Relaxed crystal structures

MnCoNiGa (F-43m), relaxed in r2SCAN:
{"group": "F-43m", "cell": {"a": 5.739}, "sites": [["Mn", "4a", 0, 0, 0], ["Ni", "4c", 0.25, 0.25, 0.25], ["Ga", "4b", 0.5, 0.5, 0.5], ["Co", "4d", 0.75, 0.75, 0.75]]}
